Relaxed structures from a DFT study of atomic H adsorbed on Ru(0001) precovered with 2.5 acac per nm²

They can include metastable forms and reference structures, such as a clean host or a free molecule. Learned potentials proposed many of the starting structures, and made any amorphous part.

A slab (C20H29O8Ru100), relaxed in rev-vdW-DF2 with the first 50 atoms held:
157
Lattice="13.5531 0 0 -6.7765 11.7373 0 0 0 25" pbc="T T F"
Ru 0 1.565 6
Ru 2.711 1.565 6
Ru 5.421 1.565 6
Ru 8.132 1.565 6
Ru 10.842 1.565 6
Ru -1.355 3.912 6
Ru 1.355 3.912 6
Ru 4.066 3.912 6
Ru 6.777 3.912 6
Ru 9.487 3.912 6
Ru -2.711 6.26 6
Ru 0 6.26 6
Ru 2.711 6.26 6
Ru 5.421 6.26 6
Ru 8.132 6.26 6
Ru -4.066 8.607 6
Ru -1.355 8.607 6
Ru 1.355 8.607 6
Ru 4.066 8.607 6
Ru 6.776 8.607 6
Ru -5.421 10.955 6
Ru -2.711 10.955 6
Ru 0 10.955 6
Ru 2.711 10.955 6
Ru 5.421 10.955 6
Ru 1.355 0.782 8.138
Ru 4.066 0.782 8.138
Ru 6.777 0.782 8.138
Ru 9.487 0.782 8.138
Ru 12.198 0.782 8.138
Ru 0 3.13 8.138
Ru 2.711 3.13 8.138
Ru 5.421 3.13 8.138
Ru 8.132 3.13 8.138
Ru 10.843 3.13 8.138
Ru -1.355 5.477 8.138
Ru 1.355 5.477 8.138
Ru 4.066 5.477 8.138
Ru 6.777 5.477 8.138
Ru 9.487 5.477 8.138
Ru -2.711 7.825 8.138
Ru 0 7.825 8.138
Ru 2.711 7.825 8.138
Ru 5.421 7.825 8.138
Ru 8.132 7.825 8.138
Ru -4.066 10.172 8.138
Ru -1.355 10.172 8.138
Ru 1.355 10.172 8.138
Ru 4.066 10.172 8.138
Ru 6.777 10.172 8.138
Ru 10.854 1.561 10.242
Ru 0.004 1.552 10.286
Ru 2.71 1.565 10.28
Ru 5.425 1.557 10.285
Ru 8.14 1.55 10.261
Ru -1.352 3.902 10.252
Ru 1.344 3.909 10.272
Ru 4.06 3.929 10.269
Ru 6.769 3.929 10.28
Ru 9.476 3.92 10.275
Ru -2.732 6.261 10.257
Ru -0.002 6.263 10.258
Ru 2.695 6.252 10.284
Ru 5.416 6.253 10.263
Ru 8.115 6.26 10.279
Ru -4.061 8.604 10.306
Ru -1.359 8.605 10.268
Ru 1.365 8.611 10.276
Ru 4.065 8.601 10.283
Ru 6.785 8.604 10.271
Ru 5.424 10.948 10.253
Ru -5.411 10.953 10.276
Ru -2.715 10.952 10.284
Ru 0.001 10.965 10.279
Ru 2.706 10.956 10.269
Ru 12.197 0.725 12.339
Ru 4.066 0.79 12.337
Ru -0.025 3.126 12.343
Ru 5.38 3.147 12.324
Ru 8.1 3.116 12.314
Ru 10.809 3.147 12.34
Ru 2.704 3.152 12.319
Ru -1.394 5.452 12.306
Ru 9.473 5.486 12.321
Ru -0.041 7.84 12.33
Ru 2.692 7.832 12.333
Ru 8.143 7.812 12.328
Ru 5.452 7.86 12.315
Ru 4.073 10.146 12.333
Ru 6.759 10.132 12.3
Ru 1.364 10.154 12.333
Ru 1.363 0.769 12.354
Ru 6.825 0.832 12.356
Ru 9.531 0.772 12.414
Ru 1.306 5.476 12.395
Ru 4.066 5.508 12.357
Ru -2.67 7.78 12.371
Ru -4.088 10.145 12.406
Ru -1.323 10.179 12.361
Ru 6.794 5.506 12.515
H 2.718 9.382 13.444
O 7.676 1.921 14.125
O -1.095 7.396 14.107
C 10.094 1.955 14.243
H -0.7 10.237 14.165
O 4.464 5.838 14.336
C -0.944 6.015 14.334
O 4.08 0.579 14.378
C 8.82 1.196 14.365
H 9.889 3.048 14.401
O 5.309 3.118 14.422
O -0.005 3.295 14.375
C 5.783 6.097 14.439
C -2.83 11.008 14.423
O 1.29 0.586 14.462
O 12.104 0.724 14.467
H 2.671 2.992 14.509
C 0.887 4.265 14.549
C 0.498 5.636 14.488
C 6.754 4.996 14.628
C -4.13 10.367 14.618
H 5.549 8.247 14.752
C -1.621 10.237 14.872
C 11.257 1.472 15.005
H 1.159 6.366 14.978
C -5.257 11.19 14.981
C 2.201 3.809 15.12
C 6.154 3.755 15.094
H -1.818 9.196 15.146
H -4.087 9.389 15.103
H 7.649 5.3 15.183
H -2.929 5.829 15.167
C 6.078 7.38 15.196
H 7.155 7.602 15.223
H 1.066 11.196 15.173
H 2.927 4.618 15.253
C 8.676 0.128 15.422
C -1.895 5.54 15.415
H -1.835 4.45 15.517
H 2.809 11.252 15.493
H 6.38 10.527 15.658
H -1.174 10.797 15.712
H 2.002 3.296 16.08
C -6.179 10.737 16.083
H 5.694 7.265 16.229
H 8.471 0.591 16.407
C 11.445 1.834 16.449
H -1.621 6.004 16.384
C 6.398 3.316 16.51
H -1.114 2.291 16.569
H 7.751 9.851 16.607
H 6.011 2.3 16.657
H 7.473 3.352 16.741
H 10.669 2.521 16.808
H -6.308 11.569 16.792
H 11.421 0.915 17.058
H 5.889 4.009 17.202

A slab (C20H29O8Ru100), relaxed in rev-vdW-DF2 with the first 50 atoms held:
157
Lattice="13.5531 0 0 -6.7765 11.7373 0 0 0 25" pbc="T T F"
Ru 0 1.565 6
Ru 2.711 1.565 6
Ru 5.421 1.565 6
Ru 8.132 1.565 6
Ru 10.842 1.565 6
Ru -1.355 3.912 6
Ru 1.355 3.912 6
Ru 4.066 3.912 6
Ru 6.777 3.912 6
Ru 9.487 3.912 6
Ru -2.711 6.26 6
Ru 0 6.26 6
Ru 2.711 6.26 6
Ru 5.421 6.26 6
Ru 8.132 6.26 6
Ru -4.066 8.607 6
Ru -1.355 8.607 6
Ru 1.355 8.607 6
Ru 4.066 8.607 6
Ru 6.776 8.607 6
Ru -5.421 10.955 6
Ru -2.711 10.955 6
Ru 0 10.955 6
Ru 2.711 10.955 6
Ru 5.421 10.955 6
Ru 1.355 0.782 8.138
Ru 4.066 0.782 8.138
Ru 6.777 0.782 8.138
Ru 9.487 0.782 8.138
Ru 12.198 0.782 8.138
Ru 0 3.13 8.138
Ru 2.711 3.13 8.138
Ru 5.421 3.13 8.138
Ru 8.132 3.13 8.138
Ru 10.843 3.13 8.138
Ru -1.355 5.477 8.138
Ru 1.355 5.477 8.138
Ru 4.066 5.477 8.138
Ru 6.777 5.477 8.138
Ru 9.487 5.477 8.138
Ru -2.711 7.825 8.138
Ru 0 7.825 8.138
Ru 2.711 7.825 8.138
Ru 5.421 7.825 8.138
Ru 8.132 7.825 8.138
Ru -4.066 10.172 8.138
Ru -1.355 10.172 8.138
Ru 1.355 10.172 8.138
Ru 4.066 10.172 8.138
Ru 6.777 10.172 8.138
Ru 0.007 1.556 10.282
Ru 2.715 1.558 10.28
Ru 5.419 1.567 10.282
Ru 8.138 1.558 10.276
Ru 10.838 1.56 10.28
Ru -1.347 3.902 10.264
Ru 1.358 3.925 10.276
Ru 4.077 3.91 10.262
Ru 6.778 3.921 10.275
Ru 9.484 3.92 10.275
Ru -2.706 6.258 10.284
Ru 0.002 6.261 10.267
Ru 2.71 6.257 10.261
Ru 5.434 6.257 10.284
Ru 8.129 6.253 10.266
Ru -4.07 8.599 10.277
Ru -1.365 8.614 10.26
Ru 1.347 8.602 10.267
Ru 4.064 8.613 10.296
Ru 6.772 8.61 10.259
Ru -5.417 10.957 10.266
Ru -2.717 10.961 10.27
Ru -0.015 10.961 10.27
Ru 2.714 10.955 10.28
Ru 5.415 10.955 10.276
Ru 1.382 0.755 12.339
Ru 6.77 0.793 12.308
Ru 9.491 0.772 12.344
Ru 12.21 0.77 12.343
Ru 0.025 3.124 12.331
Ru 5.417 3.149 12.306
Ru 8.124 3.109 12.342
Ru 10.836 3.138 12.333
Ru 2.748 3.178 12.336
Ru -1.345 5.467 12.347
Ru 4.052 5.473 12.331
Ru 9.47 5.489 12.343
Ru -2.702 7.824 12.305
Ru 2.706 7.815 12.332
Ru 5.418 7.826 12.334
Ru 8.099 7.844 12.314
Ru -4.077 10.129 12.345
Ru 6.779 10.133 12.296
Ru -1.338 10.174 12.305
Ru 1.321 10.169 12.343
Ru 1.345 5.502 12.39
Ru 0.02 7.835 12.351
Ru 4.093 10.152 12.421
Ru 4.111 0.78 12.454
Ru 6.755 5.48 12.481
H 4.074 7.04 13.437
O 1.738 0.708 14.346
H 10.757 2.699 14.259
O 9.106 5.661 14.347
O 0.492 7.461 14.278
H 0.842 10.261 14.264
O 9.551 0.526 14.385
O 12.374 0.592 14.43
C 2.977 1.186 14.434
O 7.943 2.986 14.448
O -0.045 3.265 14.366
H 2.458 3.34 14.368
C 7.816 6.033 14.409
C 0.545 6.086 14.421
O -3.691 9.926 14.427
C 2.964 10.959 14.449
C -1.056 4.101 14.499
C -0.843 5.515 14.477
C 6.747 5.041 14.643
H 8.2 8.194 14.566
C 4.276 10.358 14.64
C 4.131 0.332 14.662
C 11.196 3.498 14.949
C 1.777 10.161 14.917
C -2.749 10.654 14.899
C 5.417 11.185 14.948
C 3.05 2.594 14.974
H -1.61 6.142 14.954
H 4.989 0.816 15.134
H 4.075 2.961 15.096
C 7.149 3.725 15.089
C 7.626 7.384 15.073
H 6.57 7.677 15.134
H 1.969 9.096 15.083
H 4.265 9.372 15.11
H 10.423 4.239 15.173
H 5.879 5.452 15.169
H 2.512 6.002 15.348
H -1.291 9.129 15.34
H -6.144 10.67 15.528
C 1.474 5.707 15.563
H 11.404 2.846 15.816
H 1.429 4.631 15.762
C -1.793 9.974 15.844
H 1.41 10.636 15.846
H 2.511 2.616 15.94
C 6.41 10.747 15.988
H 8.064 7.326 16.089
H -1.04 10.663 16.246
C 6.703 3.24 16.442
H 6.804 2.149 16.51
H 1.14 6.244 16.473
H 6.13 9.802 16.468
H 5.671 3.549 16.661
H -2.377 9.55 16.677
H 6.486 11.544 16.745
H 7.348 3.696 17.213

A slab (C20H29O8Ru100), relaxed in rev-vdW-DF2 with the first 50 atoms held:
157
Lattice="13.5531 0 0 -6.7765 11.7373 0 0 0 25" pbc="T T F"
Ru 0 1.565 6
Ru 2.711 1.565 6
Ru 5.421 1.565 6
Ru 8.132 1.565 6
Ru 10.842 1.565 6
Ru -1.355 3.912 6
Ru 1.355 3.912 6
Ru 4.066 3.912 6
Ru 6.777 3.912 6
Ru 9.487 3.912 6
Ru -2.711 6.26 6
Ru 0 6.26 6
Ru 2.711 6.26 6
Ru 5.421 6.26 6
Ru 8.132 6.26 6
Ru -4.066 8.607 6
Ru -1.355 8.607 6
Ru 1.355 8.607 6
Ru 4.066 8.607 6
Ru 6.776 8.607 6
Ru -5.421 10.955 6
Ru -2.711 10.955 6
Ru 0 10.955 6
Ru 2.711 10.955 6
Ru 5.421 10.955 6
Ru 1.355 0.782 8.138
Ru 4.066 0.782 8.138
Ru 6.777 0.782 8.138
Ru 9.487 0.782 8.138
Ru 12.198 0.782 8.138
Ru 0 3.13 8.138
Ru 2.711 3.13 8.138
Ru 5.421 3.13 8.138
Ru 8.132 3.13 8.138
Ru 10.843 3.13 8.138
Ru -1.355 5.477 8.138
Ru 1.355 5.477 8.138
Ru 4.066 5.477 8.138
Ru 6.777 5.477 8.138
Ru 9.487 5.477 8.138
Ru -2.711 7.825 8.138
Ru 0 7.825 8.138
Ru 2.711 7.825 8.138
Ru 5.421 7.825 8.138
Ru 8.132 7.825 8.138
Ru -4.066 10.172 8.138
Ru -1.355 10.172 8.138
Ru 1.355 10.172 8.138
Ru 4.066 10.172 8.138
Ru 6.777 10.172 8.138
Ru 0.007 1.556 10.282
Ru 2.715 1.558 10.28
Ru 5.419 1.567 10.281
Ru 8.138 1.558 10.275
Ru 10.838 1.56 10.28
Ru -1.347 3.903 10.264
Ru 1.358 3.925 10.276
Ru 4.077 3.91 10.262
Ru 6.778 3.921 10.276
Ru 9.484 3.92 10.275
Ru -2.706 6.258 10.283
Ru 0.002 6.261 10.268
Ru 2.71 6.257 10.261
Ru 5.434 6.257 10.283
Ru 8.129 6.254 10.267
Ru -4.07 8.599 10.278
Ru -1.365 8.614 10.26
Ru 1.347 8.602 10.268
Ru 4.064 8.613 10.295
Ru 6.772 8.61 10.26
Ru -5.417 10.957 10.265
Ru -2.717 10.961 10.27
Ru -0.014 10.961 10.27
Ru 2.714 10.954 10.281
Ru 5.416 10.954 10.277
Ru 1.381 0.755 12.338
Ru 6.768 0.795 12.307
Ru 9.488 0.775 12.343
Ru 12.207 0.769 12.344
Ru 0.024 3.124 12.331
Ru 5.415 3.149 12.306
Ru 8.123 3.11 12.343
Ru 10.836 3.138 12.333
Ru 2.747 3.178 12.336
Ru -1.345 5.467 12.347
Ru 4.052 5.474 12.331
Ru 9.472 5.488 12.341
Ru -2.7 7.825 12.304
Ru 2.706 7.814 12.332
Ru 5.416 7.826 12.334
Ru 8.1 7.846 12.317
Ru -4.077 10.13 12.345
Ru 6.779 10.134 12.296
Ru -1.34 10.173 12.303
Ru 1.322 10.169 12.347
Ru 1.345 5.502 12.39
Ru 0.019 7.835 12.352
Ru 4.093 10.153 12.416
Ru 4.109 0.78 12.456
Ru 6.754 5.478 12.476
H 4.074 7.04 13.438
H 0.803 10.278 14.24
O 1.731 0.714 14.345
H 10.754 2.701 14.258
O 9.115 5.653 14.347
O 0.495 7.459 14.278
O 9.527 0.546 14.389
O 12.351 0.59 14.43
C 2.97 1.192 14.43
O 7.929 2.993 14.45
O -0.046 3.264 14.366
H 2.455 3.346 14.364
C 7.83 6.036 14.401
C 0.546 6.085 14.422
O -3.709 9.934 14.432
C -1.056 4.1 14.499
C -0.842 5.514 14.477
H 8.213 8.207 14.503
C 2.926 10.98 14.458
C 6.752 5.059 14.645
C 4.232 10.367 14.641
C 4.123 0.333 14.663
C 11.197 3.497 14.949
C 1.731 10.188 14.91
C -2.772 10.659 14.915
C 5.389 11.175 14.935
C 3.044 2.599 14.97
H -1.609 6.141 14.955
C 7.651 7.401 15.036
H 4.98 0.816 15.139
H 4.069 2.965 15.097
C 7.134 3.736 15.085
H 6.597 7.695 15.116
H 1.919 9.125 15.097
H 4.214 9.379 15.107
H 10.425 4.236 15.179
H 5.887 5.481 15.166
H 2.514 5.996 15.348
H -1.28 9.17 15.346
H 7.392 10.649 15.476
C 1.474 5.705 15.565
H 11.406 2.839 15.812
H 1.426 4.63 15.768
H 1.341 10.679 15.821
H 2.502 2.62 15.935
C -1.829 9.975 15.868
C 6.398 10.712 15.95
H 8.118 7.371 16.04
H -1.114 10.67 16.325
C 6.663 3.244 16.428
H 6.124 9.756 16.412
H 6.688 2.147 16.464
H 1.143 6.247 16.472
H 5.658 3.619 16.669
H -2.426 9.491 16.657
H 6.481 11.491 16.724
H 7.35 3.627 17.202

A slab (C20H28O8Ru100), relaxed in rev-vdW-DF2 with the first 50 atoms held:
156
Lattice="13.5531 0 0 -6.7765 11.7373 0 0 0 25" pbc="T T F"
Ru 0 1.565 6
Ru 2.711 1.565 6
Ru 5.421 1.565 6
Ru 8.132 1.565 6
Ru 10.842 1.565 6
Ru -1.355 3.912 6
Ru 1.355 3.912 6
Ru 4.066 3.912 6
Ru 6.777 3.912 6
Ru 9.487 3.912 6
Ru -2.711 6.26 6
Ru 0 6.26 6
Ru 2.711 6.26 6
Ru 5.421 6.26 6
Ru 8.132 6.26 6
Ru -4.066 8.607 6
Ru -1.355 8.607 6
Ru 1.355 8.607 6
Ru 4.066 8.607 6
Ru 6.776 8.607 6
Ru -5.421 10.955 6
Ru -2.711 10.955 6
Ru 0 10.955 6
Ru 2.711 10.955 6
Ru 5.421 10.955 6
Ru 1.355 0.782 8.138
Ru 4.066 0.782 8.138
Ru 6.777 0.782 8.138
Ru 9.487 0.782 8.138
Ru 12.198 0.782 8.138
Ru 0 3.13 8.138
Ru 2.711 3.13 8.138
Ru 5.421 3.13 8.138
Ru 8.132 3.13 8.138
Ru 10.843 3.13 8.138
Ru -1.355 5.477 8.138
Ru 1.355 5.477 8.138
Ru 4.066 5.477 8.138
Ru 6.777 5.477 8.138
Ru 9.487 5.477 8.138
Ru -2.711 7.825 8.138
Ru 0 7.825 8.138
Ru 2.711 7.825 8.138
Ru 5.421 7.825 8.138
Ru 8.132 7.825 8.138
Ru -4.066 10.172 8.138
Ru -1.355 10.172 8.138
Ru 1.355 10.172 8.138
Ru 4.066 10.172 8.138
Ru 6.777 10.172 8.138
Ru 10.854 1.562 10.244
Ru 0.004 1.552 10.286
Ru 2.711 1.565 10.28
Ru 5.425 1.558 10.285
Ru 8.14 1.55 10.263
Ru -1.353 3.901 10.253
Ru 1.344 3.909 10.273
Ru 4.06 3.929 10.27
Ru 6.769 3.929 10.281
Ru 9.476 3.919 10.276
Ru -2.731 6.262 10.258
Ru -0.001 6.264 10.261
Ru 2.694 6.256 10.287
Ru 5.415 6.254 10.264
Ru 8.113 6.261 10.28
Ru -4.061 8.604 10.307
Ru -1.357 8.605 10.271
Ru 1.366 8.611 10.273
Ru 4.064 8.601 10.278
Ru 6.784 8.604 10.274
Ru 5.419 10.948 10.254
Ru -5.411 10.954 10.274
Ru -2.715 10.952 10.283
Ru 0.005 10.963 10.279
Ru 2.706 10.954 10.265
Ru 12.198 0.724 12.341
Ru 4.067 0.79 12.338
Ru -0.025 3.124 12.343
Ru 5.379 3.148 12.324
Ru 8.101 3.116 12.316
Ru 10.806 3.147 12.343
Ru 2.703 3.151 12.321
Ru -1.394 5.451 12.308
Ru 9.473 5.487 12.322
Ru -0.029 7.848 12.339
Ru 8.144 7.812 12.329
Ru 2.692 7.856 12.322
Ru 5.438 7.869 12.318
Ru 1.385 10.146 12.32
Ru 4.053 10.14 12.318
Ru 6.756 10.136 12.3
Ru 1.364 0.769 12.355
Ru 6.825 0.83 12.358
Ru 9.534 0.758 12.416
Ru 1.309 5.475 12.399
Ru 4.065 5.511 12.359
Ru -2.668 7.78 12.373
Ru -4.089 10.145 12.405
Ru -1.319 10.182 12.363
Ru 6.793 5.508 12.515
O 7.672 1.902 14.125
O -1.096 7.392 14.106
C 10.089 1.951 14.247
H -0.697 10.233 14.165
O 4.462 5.831 14.341
C -0.942 6.011 14.336
O 4.08 0.58 14.378
C 8.819 1.178 14.361
H 9.873 3.038 14.422
O 5.313 3.116 14.422
O -0.002 3.292 14.374
C 5.78 6.094 14.441
C -2.826 11.009 14.425
O 1.289 0.581 14.463
O 12.101 0.723 14.469
H 2.673 2.989 14.509
C 0.5 5.633 14.492
C 0.889 4.262 14.551
C 6.756 4.995 14.629
C -4.125 10.365 14.619
H 5.545 8.243 14.752
C -1.617 10.239 14.873
C 11.253 1.469 15.007
H 1.159 6.362 14.984
C -5.257 11.183 14.978
C 2.202 3.804 15.123
C 6.16 3.752 15.093
H -4.079 9.386 15.101
H 7.65 5.302 15.183
H -2.929 5.824 15.167
C 6.076 7.378 15.196
H 7.152 7.6 15.22
H -1.814 9.199 15.151
H 1.072 11.175 15.168
H 2.928 4.612 15.26
C 8.68 0.109 15.418
C -1.894 5.536 15.416
H -1.833 4.446 15.518
H 2.815 11.235 15.485
H 6.362 10.589 15.674
H -1.167 10.802 15.71
H 2.002 3.287 16.08
C -6.177 10.726 16.08
H 5.695 7.263 16.23
H 8.474 0.567 16.405
H -1.622 6 16.386
C 11.443 1.83 16.452
C 6.41 3.309 16.507
H -1.12 2.297 16.569
H 6.033 2.29 16.649
H 7.721 9.8 16.556
H 7.485 3.356 16.737
H 10.661 2.507 16.817
H -6.24 11.529 16.831
H 11.432 0.909 17.058
H 5.894 3.994 17.202
